Relaxed surfaces of Mg5Al2Te8 (I-4m2)

Miller indices refer to the conventional cell with roughly a = 8.8 Å, c = 12.5 Å. A slab's termination, or an adsorbate's site, needn't be the most stable one. Unless it was free, the lattice is the bulk crystal's, which may come from another functional.

A (100) slab (6 Al, 15 Mg and 24 Te atoms), relaxed in r2SCAN+rVV10:
45
Lattice="8.9379 0 0 0 12.2986 0 0 0 27.9233" pbc="T T F"
Te 4.469 7.37 7.128
Te 0 7.782 7.124
Mg 2.341 8.844 7.911
Mg 6.597 8.844 7.911
Te 2.341 4.531 9.293
Te 6.597 4.531 9.293
Mg 0 6.053 9.296
Al 4.469 6.073 9.457
Te 2.149 11.113 9.474
Te 6.789 11.113 9.474
Al 4.469 11.926 10.088
Te 4.469 7.616 11.621
Te 0 1.447 11.669
Te 4.469 1.659 11.691
Mg 2.07 3.294 11.745
Mg 6.868 3.294 11.745
Te 0 7.624 11.733
Mg 2.258 9.255 11.655
Mg 6.68 9.255 11.655
Mg 4.469 0.073 13.962
Al 0 0.272 13.962
Te 2.32 4.934 13.962
Te 6.618 4.934 13.962
Al 0 6.098 13.962
Te 2.122 10.867 13.962
Te 6.816 10.867 13.962
Te 4.469 1.659 16.232
Mg 2.07 3.294 16.179
Mg 6.868 3.294 16.179
Te 0 7.624 16.19
Te 0 1.447 16.255
Te 4.469 7.616 16.302
Mg 2.258 9.255 16.269
Mg 6.68 9.255 16.269
Al 4.469 11.926 17.835
Te 2.149 11.113 18.449
Te 6.789 11.113 18.449
Al 4.469 6.073 18.467
Te 2.341 4.531 18.63
Te 6.597 4.531 18.63
Mg 0 6.053 18.627
Mg 2.341 8.844 20.012
Mg 6.597 8.844 20.012
Te 4.469 7.37 20.795
Te 0 7.782 20.8

A (111) slab (8 Al, 20 Mg and 32 Te atoms), relaxed in r2SCAN+rVV10 with the first 27 atoms held:
60
Lattice="12.6402 0 0 -6.3201 13.8274 0 0 0 28.0899" pbc="T T F"
Te -1.649 4.876 11.885
Te 1.649 11.726 12.009
Te -4.793 11.953 11.988
Te 4.793 4.991 12.082
Mg 3.16 2.807 12.498
Mg -0.159 9.648 12.64
Mg 6.479 9.648 12.64
Mg 9.48 2.662 12.781
Te 11.113 0.478 13.197
Te 7.847 7.343 13.291
Te 1.649 7.571 13.27
Te 4.671 0.594 13.394
Mg 0 5.469 14.045
Al -3.16 12.263 13.983
Al 3.16 12.503 14.106
Te 4.671 10.345 14.696
Te 1.649 3.368 14.82
Te 7.847 3.595 14.799
Te -1.527 10.461 14.893
Mg -3.16 8.277 15.309
Mg -0.159 1.29 15.45
Mg 6.479 1.29 15.45
Mg 3.16 8.131 15.592
Te 4.793 5.947 16.008
Te 1.527 12.813 16.101
Te -4.671 13.04 16.081
Te -1.649 6.063 16.204
Te 5.072 3.322 7.605
Al 3.955 1.433 8.884
Te -1.324 12.987 8.902
Te 8.215 6.278 9.033
Te 1.856 6.606 9.056
Mg 3.505 4.493 9.491
Mg 6.898 3.93 9.731
Mg 0.337 4.629 10.086
Te 1.752 2.127 10.158
Te -1.467 8.801 10.316
Te 8.3 1.833 10.421
Mg -2.787 11.181 10.417
Te 4.72 9.093 10.487
Mg 6.388 7.015 10.859
Al -3.123 7.009 11.21
Mg 6.474 0.03 11.325
Al 3.213 7.152 11.262
Al 3.433 3.717 16.833
Mg 6.449 10.93 16.827
Al 9.317 3.884 16.973
Te 8.075 8.897 17.52
Te 4.809 1.783 17.56
Te 11.161 2.149 17.709
Mg 3.471 13.65 17.753
Te 1.715 8.79 17.899
Mg 0.345 6.253 18.021
Mg 6.796 6.61 18.116
Mg 3.515 6.369 18.579
Te 1.879 4.252 18.948
Te 8.184 4.537 19.114
Al 3.945 9.429 19.179
Te 4.927 11.75 19.153
Te 5.12 7.573 20.397
